Relaxed structures from a DFT study of an O vacancy holding one H in amorphous In-Si oxide (In:Si = 5:1)

They can include metastable forms and reference structures, such as a clean host or a free molecule. Learned potentials proposed many of the starting structures, and made any amorphous part.

A periodic cell (HIn50O94Si10, charge +1), relaxed in HSE06:
155
Lattice="12.6906 0 0 0 12.6906 0 0 0 12.6906" pbc="T T T"
In 3.037 11.899 0.023
O 8.818 6.372 0.061
Si 6.324 10.371 0.243
O 11.703 10.493 0.301
O 7.479 11.526 0.309
In 8.048 4.285 0.35
O 5.683 1.884 0.471
O 9.179 9.26 0.517
O 10.047 3.578 0.625
In 10.977 8.417 0.598
O 3.152 1.166 0.69
In 1.771 2.836 0.741
O 11.862 6.555 0.697
Si 4.453 6.848 0.713
O 3.814 8.364 0.74
In 7.641 7.966 0.885
O 0.625 4.472 1.139
O 10.237 12.588 1.19
In 1.289 6.435 1.323
O 5.931 6.786 1.406
Si 2.666 9.423 1.447
In 12.386 12.329 1.388
O 3.392 5.958 1.575
O 6.377 9.639 1.715
O 0.497 1.499 1.847
In 11.341 4.669 1.811
O 2.264 11.068 1.82
O 1.327 8.516 1.905
O 8.107 1.241 2.031
O 7.169 4.354 2.188
In 4.441 1.495 2.316
Si 9.226 0.134 2.438
O 2.894 3.242 2.62
O 8.479 7.179 2.73
O 10.844 8.514 2.716
H 3.526 9.425 2.728
O 4.966 12.061 2.695
O 12.278 11.292 3.147
O 8.541 11.477 3.075
In 0.005 9.329 3.285
In 6.561 10.946 3.305
O 10.806 6.003 3.429
In 6.776 6.11 3.4
In 7.373 2.696 3.453
In 3.307 5.113 3.464
Si 9.928 7.381 3.488
O 12.129 3.636 3.571
In 1.264 2.302 3.664
O 1.448 6.117 3.682
In 3.197 11.483 3.663
O 10.097 0.506 3.767
O 2.875 0.903 3.978
O 5.526 1.986 4
O 9.146 3.463 4.099
O 5.173 5.059 4.262
In 10.809 2.271 4.42
O 3.712 7.734 4.448
O 1.723 10.379 4.718
O 6.37 7.871 4.794
In 12.551 5.317 4.904
O 12.648 1.156 4.956
O 9.55 7.968 4.96
O 12.552 8.29 5.06
In 0.034 11.773 5.091
In 9.079 11.758 5.205
In 1.869 7.777 5.311
O 7.161 10.867 5.312
O 1.399 3.621 5.472
Si 4.912 7.877 5.508
In 4.169 1.317 5.648
O 7.625 5.74 5.592
O 4.098 11.767 5.6
O 10.872 10.938 5.816
O 8.468 0.844 6.028
In 9.214 4.404 5.973
O 7.17 3.091 6.105
O 10.995 5.594 6.227
In 5.85 4.776 6.271
In 10.962 8.835 6.304
O 10.704 2.796 6.415
In 7.857 7.656 6.471
O 4.829 9.2 6.494
O 1.197 6.267 6.589
O 4.722 6.61 6.594
O 5.905 0.793 6.846
Si 7.303 1.631 6.812
In 0.504 2.042 6.771
In 2.632 10.723 6.777
In 5.753 11.205 6.842
O 4.246 3.447 6.861
O 0.827 11.727 7.018
O 2.528 1.442 7.078
In 2.131 4.593 7.221
O 2.332 8.731 7.158
O 9.412 8.411 7.606
In 10.096 1.655 8.011
O 0.263 3.835 8.022
O 9.125 4.67 8.072
O 12.121 1.106 8.249
O 6.63 7.804 8.216
O 11.884 9.475 8.182
In 11.803 11.615 8.21
O 9.808 12.287 8.213
In 11.148 5.169 8.265
In 4.493 7.913 8.307
O 3.938 11.561 8.283
O 7.935 1.849 8.352
Si 4.552 3.508 8.512
O 5.997 4.231 8.554
In 1.026 7.991 8.566
O 6.745 10.799 8.674
In 3.013 0.658 8.898
O 3.261 4.405 8.961
O 12.053 6.855 9.071
O 4.489 2.166 9.417
O 2.881 7.024 9.393
In 7.889 3.712 9.458
In 10.399 8.637 9.489
In 8.268 12.09 9.559
O 10.471 2.86 9.745
In 7.219 8.948 9.845
In 12.635 2.88 9.862
O 4.76 9.178 9.995
O 1.593 9.384 9.988
O 1.361 1.229 10.096
In 5.086 11.29 10.123
O 8.763 7.562 10.321
O 9.079 10.236 10.304
O 12.305 11.775 10.261
O 6.539 0.061 10.549
O 0.653 4.588 10.725
O 10.387 5.542 10.715
O 3.641 0.019 10.835
O 7.72 5.156 10.914
In 2.699 5.296 10.871
Si 0.321 0.35 10.998
Si 8.965 6.182 11.116
In 3.127 8.358 11.144
In 12.291 6.309 11.239
O 11.622 8.427 11.236
O 9.239 0.248 11.364
In 0.349 10.065 11.432
O 12.094 1.556 11.594
In 4.31 1.922 11.615
O 8.013 2.699 11.598
In 10.088 2.164 11.724
O 4.349 6.474 11.827
O 3.039 3.505 11.901
O 1.601 6.878 11.923
O 6.735 9.132 11.936
In 9.568 11.076 12.341
O 0.967 12.296 12.284
In 7.276 0.826 12.379
O 4.943 10.996 12.39
O 2.258 9.84 12.487

A periodic cell (HIn50O94Si10, charge +1), relaxed in r2SCAN:
155
Lattice="12.6906 0 0 0 12.6906 0 0 0 12.6906" pbc="T T T"
O 8.838 6.384 0.065
Si 6.41 10.313 0.119
In 3.165 11.841 0.088
O 7.51 11.507 0.213
O 5.746 1.921 0.401
In 8.026 4.28 0.358
O 11.791 10.444 0.351
O 3.163 1.15 0.626
In 10.965 8.33 0.582
O 9.188 9.239 0.554
In 1.736 2.792 0.655
O 10.04 3.57 0.658
O 11.844 6.45 0.724
Si 4.427 6.923 0.841
In 7.652 7.93 0.894
Si 2.489 9.263 1.229
O 0.624 4.372 1.337
In 1.274 6.329 1.339
O 3.843 8.415 1.254
O 10.14 12.369 1.371
In 12.297 12.36 1.384
O 5.931 6.776 1.451
O 3.392 5.906 1.59
O 6.426 9.592 1.574
O 0.485 1.489 1.844
O 2.519 10.755 1.849
In 11.299 4.619 1.921
O 1.223 8.453 1.868
O 8.129 1.267 2.081
In 4.505 1.616 2.224
O 7.156 4.349 2.202
O 2.923 3.191 2.535
O 4.809 12.184 2.475
Si 9.119 0.078 2.586
O 8.511 7.13 2.732
O 10.834 8.538 2.694
O 12.608 11.394 3.172
In 12.631 9.386 3.266
In 6.285 10.799 3.252
O 8.253 11.569 3.33
In 6.76 6.112 3.44
In 7.411 2.735 3.527
In 3.3 4.995 3.502
O 10.867 6.05 3.491
Si 9.939 7.399 3.489
In 1.215 2.376 3.646
In 3.086 11.732 3.599
O 12.097 3.63 3.71
O 1.525 6.153 3.746
O 10.124 0.423 3.836
O 5.551 1.988 3.979
O 2.821 1.034 4.088
O 9.197 3.542 4.118
O 3.714 8.309 4.224
O 5.171 5.03 4.275
In 10.748 2.226 4.579
O 6.362 7.991 4.628
Si 5.072 8.954 4.785
O 1.913 10.561 4.832
O 9.573 8.054 4.93
In 12.543 5.367 4.99
H 4.937 11.451 5.007
O 12.659 1.213 5.053
O 12.681 8.416 5.056
In 0.165 11.824 5.213
In 2.014 7.751 5.253
In 9.136 11.702 5.402
O 1.577 3.763 5.466
O 4.285 11.95 5.545
O 7.549 5.889 5.578
In 4.275 1.496 5.661
O 11.027 10.928 5.864
O 8.605 0.944 5.999
In 9.152 4.561 5.996
O 7.608 10.422 5.986
O 7.186 3.15 6.098
In 5.79 4.922 6.34
O 10.952 5.738 6.285
In 7.799 8.042 6.302
In 11.013 8.766 6.323
O 4.883 9.472 6.346
O 10.71 2.976 6.513
O 1.041 6.436 6.612
O 4.029 6.087 6.695
O 6.081 0.744 6.829
Si 7.414 1.695 6.812
In 0.692 2.183 6.78
In 2.786 10.692 6.806
O 4.404 3.273 6.876
O 2.606 1.308 7.058
In 6.039 11.241 7.088
In 2.307 4.909 7.229
O 2.471 8.677 7.155
O 0.966 11.657 7.174
O 9.405 8.414 7.611
O 6.439 7.609 7.926
In 4.314 7.771 7.932
In 10.174 1.68 8.021
O 0.4 3.938 8.023
O 9.048 4.726 8.116
O 12.24 1.151 8.22
O 11.931 9.4 8.184
O 4.142 11.546 8.237
In 11.86 11.579 8.236
O 9.864 12.3 8.181
In 11.108 5.065 8.292
O 8.019 1.909 8.35
In 0.933 7.907 8.431
Si 4.573 3.396 8.524
O 5.943 4.256 8.634
In 3.051 0.574 8.899
O 6.892 10.582 8.925
O 3.205 4.153 8.992
O 12.012 6.758 9.121
O 2.739 6.808 9.293
O 4.598 2.032 9.413
In 7.826 3.747 9.486
In 10.372 8.606 9.49
O 10.628 2.932 9.712
In 6.885 8.565 9.729
In 8.431 11.976 9.667
In 0.077 2.808 9.784
O 4.709 9.018 9.752
O 1.556 9.303 9.873
O 1.478 1.214 10.196
In 5.175 11.211 10.151
O 8.666 7.576 10.288
O 12.431 11.779 10.273
O 9.594 10.377 10.391
O 6.634 0.047 10.505
O 10.296 5.518 10.726
In 2.633 5.208 10.826
O 3.684 12.594 10.826
O 0.619 4.424 10.918
In 3.081 8.236 10.907
O 7.595 5.226 10.954
Si 0.436 0.313 11.089
Si 8.892 6.198 11.112
In 12.249 6.214 11.244
O 11.627 8.34 11.254
In 0.314 9.994 11.353
O 9.332 0.321 11.45
O 8.075 2.753 11.528
In 4.337 1.88 11.562
O 12.166 1.487 11.684
In 10.182 2.261 11.685
O 6.8 9.08 11.804
O 3.128 3.523 11.934
O 1.579 6.792 11.929
O 4.305 6.76 11.919
In 7.368 0.851 12.344
O 2.271 9.671 12.349
O 4.967 10.845 12.297
In 9.661 11.06 12.4
O 1.071 12.21 12.364

A periodic cell (HIn50O94Si10, charge +1), relaxed in HSE06:
155
Lattice="12.6906 0 0 0 12.6906 0 0 0 12.6906" pbc="T T T"
O 8.792 6.396 0.047
Si 6.407 10.325 0.11
In 3.161 11.853 0.078
O 7.503 11.518 0.205
O 11.793 10.435 0.348
O 5.731 1.897 0.397
In 8.058 4.295 0.35
O 3.171 1.152 0.648
O 10.061 3.582 0.648
In 10.953 8.328 0.558
O 9.185 9.235 0.551
In 1.751 2.792 0.697
O 11.853 6.468 0.696
Si 4.431 6.976 0.861
In 7.643 7.944 0.903
Si 2.488 9.287 1.238
O 0.638 4.395 1.303
In 1.28 6.346 1.284
O 3.844 8.453 1.307
O 10.156 12.354 1.39
In 12.31 12.35 1.397
O 5.924 6.807 1.486
O 3.383 5.945 1.577
O 6.431 9.609 1.564
O 2.52 10.783 1.844
O 0.51 1.473 1.861
In 11.329 4.621 1.894
O 1.23 8.459 1.869
O 8.142 1.264 2.069
In 4.513 1.6 2.24
O 7.184 4.363 2.188
O 4.827 12.182 2.518
Si 9.119 0.077 2.586
O 2.921 3.202 2.552
O 8.506 7.128 2.736
O 10.826 8.515 2.674
In 12.603 9.366 3.238
O 12.599 11.366 3.171
In 6.284 10.781 3.254
O 8.241 11.577 3.326
O 10.876 6.033 3.448
In 6.766 6.114 3.448
In 7.425 2.732 3.479
In 3.312 5.023 3.462
Si 9.944 7.375 3.48
In 3.103 11.736 3.608
In 1.236 2.352 3.667
O 12.113 3.606 3.677
O 10.1 0.436 3.844
O 1.54 6.145 3.767
O 5.568 2.014 3.969
O 2.867 1.043 4.084
O 9.189 3.503 4.135
O 5.162 5.058 4.264
O 3.712 8.313 4.274
In 10.77 2.223 4.566
O 6.36 7.981 4.666
Si 5.078 8.958 4.812
O 1.933 10.617 4.85
O 9.598 8.021 4.927
In 12.573 5.321 4.963
H 4.935 11.434 5.028
O 12.679 1.192 5.051
O 0.004 8.481 5.061
In 0.149 11.801 5.21
In 1.999 7.757 5.261
In 9.108 11.707 5.385
O 1.545 3.74 5.485
O 7.55 5.864 5.586
O 4.305 11.95 5.564
In 4.3 1.486 5.667
O 10.994 10.941 5.835
O 8.598 0.912 6.049
In 9.143 4.516 5.996
O 7.606 10.432 6
O 7.189 3.141 6.121
O 10.97 5.657 6.216
In 5.784 4.905 6.321
In 7.804 8.012 6.313
In 11.004 8.821 6.306
O 4.883 9.482 6.367
O 10.705 2.922 6.501
O 1.045 6.431 6.608
O 4.041 6.064 6.722
O 6.079 0.742 6.849
Si 7.413 1.69 6.833
In 0.693 2.153 6.79
In 2.776 10.707 6.82
O 4.417 3.257 6.876
O 2.611 1.301 7.067
In 6.04 11.236 7.1
In 2.303 4.901 7.207
O 2.465 8.687 7.161
O 0.935 11.637 7.163
O 9.421 8.396 7.589
O 6.431 7.627 7.932
In 4.309 7.765 7.927
In 10.167 1.67 8.029
O 0.389 3.915 8.021
O 9.112 4.702 8.106
O 12.238 1.151 8.228
In 11.162 5.082 8.216
O 11.911 9.412 8.182
O 9.887 12.303 8.24
O 4.124 11.561 8.252
In 11.87 11.59 8.265
O 8.019 1.922 8.365
In 0.932 7.916 8.431
Si 4.583 3.408 8.519
O 5.955 4.253 8.626
In 3.067 0.604 8.914
O 6.882 10.583 8.934
O 3.207 4.165 8.964
O 12.015 6.758 9.094
O 2.739 6.811 9.294
O 4.588 2.064 9.438
In 7.853 3.76 9.466
In 10.352 8.619 9.478
O 10.604 2.881 9.739
In 6.852 8.57 9.735
O 4.693 9.026 9.745
In 8.438 11.954 9.685
In 0.036 2.789 9.781
O 1.539 9.277 9.893
In 5.17 11.226 10.149
O 1.468 1.213 10.194
O 8.642 7.59 10.27
O 12.458 11.767 10.287
O 9.598 10.375 10.413
O 6.65 0.031 10.493
O 10.283 5.55 10.733
In 2.57 5.181 10.779
O 3.697 12.624 10.838
O 0.575 4.435 10.861
O 7.604 5.219 10.924
In 3.081 8.228 10.902
Si 0.44 0.313 11.098
Si 8.875 6.215 11.095
In 12.226 6.22 11.216
O 11.614 8.342 11.234
In 0.308 9.982 11.358
O 9.319 0.313 11.477
In 4.317 1.907 11.582
O 8.077 2.76 11.552
O 12.157 1.472 11.685
In 10.17 2.239 11.699
O 6.796 9.094 11.802
O 3.081 3.525 11.925
O 1.576 6.768 11.892
O 4.327 6.842 11.947
In 7.352 0.854 12.318
O 4.965 10.862 12.292
O 2.269 9.664 12.355
In 9.651 11.062 12.418
O 1.073 12.221 12.378
